Relaxed surfaces of Ba4Bi2O9 (P-1)

Miller indices refer to the conventional cell with roughly a = 6.2 Å, b = 8.8 Å, c = 10.9 Å, alpha = 112.8°, beta = 106.4°, gamma = 90.9°. A slab's termination, or an adsorbate's site, needn't be the most stable one. Unless it was free, the lattice is the bulk crystal's, which may come from another functional.

A (01-1) slab (16 Ba, 8 Bi and 36 O atoms), relaxed in r2SCAN with the first 26 atoms held:
60
Lattice="6.2424 0 0 -3.0102 10.5953 0 0 0 31.1257" pbc="T T F"
O -1.468 9.742 12.187
Bi 3.001 0.96 12.533
O 4.257 2.565 12.795
O 1.273 1.885 13.144
O 2.799 7.768 13.202
Ba 0.021 7.808 13.337
Ba -0.066 3.884 13.891
O 3.392 0.025 14.296
Ba 3.116 10.543 14.382
O 2.066 5.137 14.691
O -1.411 5.938 14.673
Bi 3.09 6.843 15.272
O 1.348 7.748 15.872
O -2.129 8.549 15.853
O -0.444 3.066 16.249
Ba 3.064 3.143 16.162
Ba 0.003 9.802 16.654
Ba -0.084 5.878 17.208
O 3.38 5.918 17.343
O 1.675 1.206 17.4
O 4.933 0.525 17.749
Bi -0.054 2.13 18.012
O 1.405 3.944 18.358
O -0.5 8.175 18.529
Ba 3.035 8.598 18.535
O 4.337 3.371 18.729
O 3.773 0.687 7.488
O 4.796 1.008 8.404
O -0.337 7.024 8.358
Ba 3.269 7.026 8.427
Ba 3.177 2.98 8.478
O 1.83 4.965 9.317
Ba 0.096 9.604 9.417
O -2.673 9.435 9.486
O 4.963 4.304 9.656
Bi 0.071 5.853 9.973
O 2.604 1.475 10.54
O 1.54 7.614 10.506
Ba -0.149 1.69 10.596
O -1.756 7.015 10.898
Bi 3.179 8.663 11.336
O 1.765 10.296 11.806
Ba 3.111 4.99 11.938
O 0.42 5.351 11.911
Bi 3.025 4.993 19.209
O 1.63 6.53 19.732
Ba 3.039 1.163 19.869
O 0.281 1.699 20
O -1.674 6.117 20.11
Bi -0.168 7.874 20.531
O 1.312 9.311 20.786
Ba -0.067 4.217 21.029
O -1.884 8.904 21.056
O 2.675 4.287 21.392
Ba 6.128 0.353 22.079
Ba 2.845 6.98 22.059
O 0.193 6.774 22.219
O 2.207 1.41 22.4
O 4.953 2.601 22.65
Bi 3.05 3.082 23.133

A (01-1) slab (32 Ba, 16 Bi and 72 O atoms), relaxed in r2SCAN with the first 58 atoms held:
120
Lattice="11.0146 0 0 3.4119 12.0096 0 0 0 31.7066" pbc="T T F"
O 11.125 1.413 12.397
O 12.831 7.418 12.397
Ba 5.741 1.589 12.591
O 6.888 4.078 12.597
Ba 7.447 7.594 12.591
O 8.594 10.083 12.597
O 11.479 4.754 12.768
O 13.184 10.759 12.768
Bi 1.809 2.855 13.114
Bi 3.515 8.86 13.114
O 3.01 1.209 13.376
O 4.716 7.213 13.376
O 3.171 4.266 13.725
O 4.877 10.27 13.725
O 8.413 1.189 13.783
O 10.119 7.194 13.783
Ba 9.211 3.851 13.918
Ba 10.917 9.856 13.918
Ba 5.46 5.007 14.471
Ba 7.166 11.012 14.471
O 0.803 2.735 14.877
O 2.509 8.74 14.877
Ba 10.997 0.126 14.963
Ba 12.702 6.131 14.963
O 6.083 2.613 15.272
O 7.803 5.739 15.254
O 7.789 8.618 15.272
O 9.509 11.744 15.254
Bi 7.444 1.163 15.853
Bi 9.15 7.167 15.853
O 10.511 5.717 16.434
O 12.217 11.721 16.434
O 8.791 2.591 16.452
O 10.497 8.595 16.452
Ba 3.892 2.199 16.743
Ba 5.598 8.204 16.743
O 4.776 5.594 16.83
O 6.482 11.599 16.83
Ba 11.134 3.323 17.235
Ba 12.84 9.328 17.235
Ba 7.383 4.479 17.788
Ba 9.089 10.483 17.788
O 6.475 1.136 17.924
O 8.181 7.141 17.924
O 2.408 4.064 17.981
O 4.114 10.069 17.981
O 0.863 1.116 18.33
O 2.569 7.121 18.33
Bi 3.77 5.475 18.592
Bi 5.476 11.479 18.592
O 5.116 3.576 18.938
O 6.822 9.58 18.938
Ba 9.147 0.736 19.116
O 9.706 4.251 19.109
Ba 10.853 6.741 19.116
O 11.412 10.256 19.109
O 3.763 0.912 19.31
O 5.469 6.916 19.31
Bi 10.928 0.078 8.045
O 4.232 10.371 8.532
O 3.571 6.302 8.64
O 3.318 4.924 8.664
O 1.243 1.347 8.901
O 8.521 4.389 8.947
O 10.21 10.304 8.942
Ba 7.247 0.923 9.072
Ba 3.602 2.442 9.066
Ba 9.127 6.963 9.079
Ba 5.306 8.125 9.054
O 13.114 11.969 9.788
O 11.512 6.141 10.01
O 7.561 8.928 10.029
Ba 12.569 9.265 10.045
O 5.903 2.914 10.069
Ba 10.921 3.498 10.075
O 4.604 0.097 10.269
O 6.358 6.116 10.367
Bi 7.334 4.323 10.615
Bi 9.008 10.293 10.603
O 8.646 2.401 10.998
O 2.345 3.092 11.131
O 10.294 8.458 11.101
O 3.991 9.018 11.113
Ba 5.246 11.597 11.129
Ba 3.483 5.619 11.196
O 10.738 11.725 11.429
O 9.025 5.701 11.477
Bi 9.207 0.594 11.914
Bi 10.916 6.594 11.926
Bi 5.678 1.736 19.781
Bi 7.387 7.736 19.793
O 7.569 2.629 20.229
O 9.268 8.615 20.277
Ba 2.097 2.711 20.51
O 3.235 5.238 20.576
Ba 3.745 8.742 20.577
O 5 11.321 20.594
O 9.713 11.881 20.606
O 7.949 5.929 20.708
Bi 9.261 4.007 21.091
Bi 10.998 10.047 21.104
O 10.236 2.214 21.339
O 11.99 8.233 21.438
Ba 5.673 4.832 21.632
O 10.691 5.416 21.638
O 5.082 2.189 21.697
Ba 7.437 11.074 21.661
O 12.445 11.411 21.677
O 6.892 8.37 21.919
Ba 7.467 1.367 22.628
Ba 1.977 5.887 22.64
Ba 9.347 7.406 22.635
Ba 0.274 0.205 22.652
O 8.073 3.94 22.76
O 4.337 6.982 22.806
O 9.796 10.035 22.765
O 2.262 3.406 23.043
O 2.009 2.027 23.067
O 4.76 9.968 23.175
Bi 5.666 8.252 23.661

A (02-1) slab (24 Ba, 12 Bi and 54 O atoms), relaxed in r2SCAN with the first 40 atoms held:
90
Lattice="6.2424 0 0 0.0796 19.1664 0 0 0 29.0647" pbc="T T F"
O 3.527 16.49 12.123
Ba 6.126 2.884 12.187
Ba 6.159 9.452 12.297
Ba 6.234 16.102 12.292
O 5.889 19.035 12.265
O 3.38 9.544 12.403
Ba 3.035 12.477 12.376
Ba 3.111 19.127 12.371
Ba 3.064 6.529 12.481
O 5.743 12.089 12.545
O 5.798 6.495 12.592
O 1.405 8.169 14.146
O 1.104 14.133 14.054
O 1.7 11.137 14.343
O 0.881 1.679 14.353
O 1.675 5.28 14.411
O 1.679 17.981 14.363
Bi 3.019 9.469 14.532
Bi 6.091 12.564 14.481
Ba 3.024 15.787 14.503
Bi 6.18 19.053 14.532
Ba 3.013 3.152 14.562
Bi 6.188 6.375 14.583
O 4.358 0.958 14.702
O 4.337 7.802 14.722
O 4.362 13.658 14.654
O 5.156 17.26 14.712
O 4.632 10.77 14.919
O 4.933 4.806 15.011
O 0.294 6.849 16.519
O 0.239 12.444 16.473
Ba 2.973 12.41 16.584
Ba 3.002 6.462 16.688
O 2.657 9.395 16.661
Ba 3.006 18.978 16.693
Ba 6.045 2.837 16.773
Ba 6.121 9.487 16.768
O 0.228 19.07 16.8
O 2.51 2.449 16.942
Ba 6.154 16.055 16.878
O 2.747 2.518 8.091
O 0.324 19.088 8.123
O 2.833 16.346 8.186
Ba 0.075 2.749 8.298
Ba 3.063 19.069 8.314
Ba 0.191 16.212 8.392
O 4.703 4.295 9.736
Ba 6.168 6.396 9.941
O 4.721 17.676 9.855
O 4.695 1.412 9.984
Bi 3.092 3.092 10.034
O 4.196 11.157 10.041
Ba 6.168 12.581 9.965
O 4.567 8.206 10.133
O 4.916 14.834 10.064
O 1.4 4.241 10.175
Bi 3.206 15.957 10.171
Bi 6.247 19.077 10.193
Bi 3.036 9.512 10.349
O 1.442 1.353 10.437
O 1.455 17.558 10.399
O 1.679 14.614 10.452
O 1.739 7.937 10.592
O 1.468 10.801 10.579
O 3.368 2.909 12.052
O 2.669 16.03 17.013
O 4.569 8.138 18.486
O 4.298 11.002 18.473
O 4.358 4.325 18.613
O 4.595 17.586 18.628
O 4.583 1.381 18.666
Bi 3.001 9.427 18.716
Bi 2.831 2.982 18.894
O 1.47 10.733 18.932
O 4.637 14.698 18.889
Bi 6.112 19.028 18.871
O 1.121 4.105 19.001
O 1.841 7.782 19.024
Bi 2.945 15.847 19.03
Ba 6.111 6.358 19.1
Ba 6.111 12.543 19.124
O 1.342 17.527 19.081
O 1.316 1.263 19.21
O 1.334 14.644 19.329
Ba 5.846 2.727 20.673
Ba 5.962 16.19 20.767
Ba 3.054 19.037 20.75
O 3.204 2.593 20.878
O 5.793 19.017 20.942
O 3.29 16.421 20.973

A (101) slab (24 Ba, 12 Bi and 54 O atoms), relaxed in r2SCAN with the first 42 atoms held:
90
Lattice="8.7952 0 0 -4.1214 13.4234 0 0 0 29.126" pbc="T T F"
O 4.389 8.602 12.101
O 0.13 12.985 12.082
O 0.364 9.316 12.217
Ba -1.839 11.162 12.194
Ba 2.37 11.166 12.207
Ba 2.36 6.822 12.315
Ba -2.111 6.912 12.356
Ba 2.088 2.572 12.476
Ba 6.674 2.568 12.463
O -0.115 4.418 12.453
O 0.119 0.749 12.589
O 4.655 5.132 12.569
O 4.253 2.689 14.037
O -1.772 9.269 14.17
O -0.269 6.748 14.321
O 2.209 4.944 14.362
O 4.139 11.756 14.385
Ba 4.408 0.141 14.528
O 2.138 8.418 14.459
Bi 0.215 9.04 14.537
Bi -0.067 0.323 14.589
Bi 0.074 4.682 14.563
Bi 4.472 4.682 14.563
Ba 4.536 9.222 14.598
O 6.805 0.945 14.667
O 0.683 11.03 14.741
O 0.417 2.615 14.805
O 6.734 4.419 14.764
O 1.92 0.094 14.956
O 4.691 6.674 15.089
O 0.029 8.614 16.537
O 4.288 4.231 16.557
Ba -1.94 6.791 16.65
O 0.263 4.945 16.673
Ba 2.269 6.795 16.663
Ba 2.259 2.451 16.77
Ba 6.583 2.541 16.811
O 8.579 0.047 16.909
Ba -2.135 11.625 16.932
Ba 2.452 11.621 16.919
O 4.554 0.762 17.025
O 4.692 9.801 17.044
O 0.172 5.294 8.149
O -0.049 8.794 8.122
O 5.024 9.246 8.078
Ba -1.872 10.886 8.164
Ba -1.946 6.981 8.337
Ba 2.054 7.036 8.274
O -1.541 13.32 9.205
O 4.374 6.972 9.61
O 2.22 13.088 9.937
Ba -0.017 0.258 9.975
O -0.111 11.121 10.025
Bi 4.386 0.022 10.142
Ba 4.482 4.421 10.059
Bi 0.053 4.673 10.111
Bi 4.543 9.041 10.074
O 2.349 9.103 10.054
O -0.224 2.674 10.224
Bi 0.212 9.065 10.174
O 6.868 5.184 10.262
O -1.958 8.886 10.35
O 0.33 6.994 10.445
O 2.061 4.729 10.478
O 4.858 11.075 10.485
O 4.413 2.008 10.577
O 4.53 7.355 18.549
O 6.882 4.634 18.648
O -0.036 11.711 18.641
O -0.182 2.369 18.681
O 2.106 0.477 18.776
O 2.075 4.179 18.864
O 0.372 6.689 18.902
Bi -0.064 0.298 18.953
Bi 0.095 4.69 19.015
Bi 4.557 9.342 18.984
Bi 4.4 0.322 19.052
O 6.594 0.26 19.072
Ba 4.461 4.942 19.067
O 4.933 11.666 19.101
Ba 0.165 9.105 19.151
O 2.602 9.698 19.189
O 4.569 2.391 19.516
O -2.433 9.466 19.921
Ba 2.094 2.382 20.789
Ba 6.889 2.327 20.852
O 3.919 0.117 21.048
O 0.197 0.569 21.004
O -0.024 4.069 20.977
Ba -2.101 11.9 20.962

A (10-2) slab (24 Ba, 12 Bi and 54 O atoms), relaxed in r2SCAN with the first 40 atoms held:
90
Lattice="8.7952 0 0 4.3705 13.3705 0 0 0 29.3093" pbc="T T F"
Ba 2.102 2.205 12.245
Ba 6.31 2.218 12.241
O 8.475 3.781 12.161
O 4.64 4.547 12.253
Ba 10.806 6.551 12.373
Ba 6.481 6.508 12.463
O 3.852 8.512 12.583
Ba 10.977 10.841 12.595
Ba 6.39 10.854 12.591
O 8.812 9.278 12.675
O 0.333 0.013 12.785
O 2.232 4.37 13.919
O 4.342 2.288 14.067
O 8.777 6.723 14.158
O 6.331 8.511 14.388
O 4.385 10.821 14.441
Bi 4.156 4.278 14.539
O 11.044 12.772 14.532
Ba 8.556 13.199 14.589
Ba 8.63 4.213 14.72
Bi 4.195 8.706 14.655
Bi 8.593 8.706 14.655
O 6.142 4.639 14.777
Bi 13.03 13.134 14.77
O 4.006 6.591 14.869
O 10.855 8.9 14.922
O 8.474 1.753 15.242
O 8.409 10.689 15.152
O 6.159 13.041 15.39
O 3.688 4.028 16.524
O 8.374 8.134 16.634
Ba 6.209 6.571 16.715
Ba 10.796 6.557 16.718
O 4.539 8.899 16.726
Ba 10.705 10.904 16.846
Ba 6.38 10.861 16.936
O 4.34 0.26 17.148
Ba 1.919 1.837 17.064
Ba 6.505 1.823 17.068
O 12.546 12.865 17.057
Ba 2.24 2.603 8.189
O 4.122 4.584 8.182
O 9.041 4.743 8.154
O 4.599 8.299 8.279
Ba 6.317 6.315 8.376
Ba 2.319 6.494 8.451
O 2.601 0.22 9.043
O 9.142 2.281 9.843
O 6.481 4.266 10.028
O 8.818 11.311 10.034
Ba 8.645 8.957 10.111
Ba 4.326 13.157 10.131
Bi 8.672 4.286 10.152
Bi 4.345 4.353 10.245
O 11.094 8.374 10.245
Bi 8.6 13.286 10.226
O 4.079 2.262 10.336
O 4.476 6.453 10.298
Bi 4.325 8.739 10.268
O 2.193 4.52 10.379
O 8.558 6.349 10.477
O 6.217 0.194 10.617
O 4.235 10.739 10.733
O 6.282 8.624 10.827
O 7.793 13.211 12.08
O 9.393 4.2 17.23
O 10.904 8.787 18.482
O 4.156 6.673 18.576
O 6.598 3.847 18.692
O 8.628 11.063 18.832
O 6.198 12.892 18.931
O 8.736 1.779 18.973
Bi 4.065 8.673 19.042
O 3.914 10.959 19.011
Bi 8.586 4.126 19.083
O 6.092 9.037 19.064
Bi 12.841 13.058 19.064
Ba 4.064 4.255 19.178
Ba 8.541 8.454 19.198
Bi 8.514 13.126 19.158
O 8.367 6.101 19.275
O 10.705 13.146 19.281
O 3.674 1.76 19.467
O 1.419 3.821 20.266
Ba 6.072 10.918 20.858
Ba 10.869 11.097 20.934
O 3.791 9.112 21.031
Ba 1.78 1.438 21.121
O 4.269 12.827 21.127
O 8.144 12.669 21.155
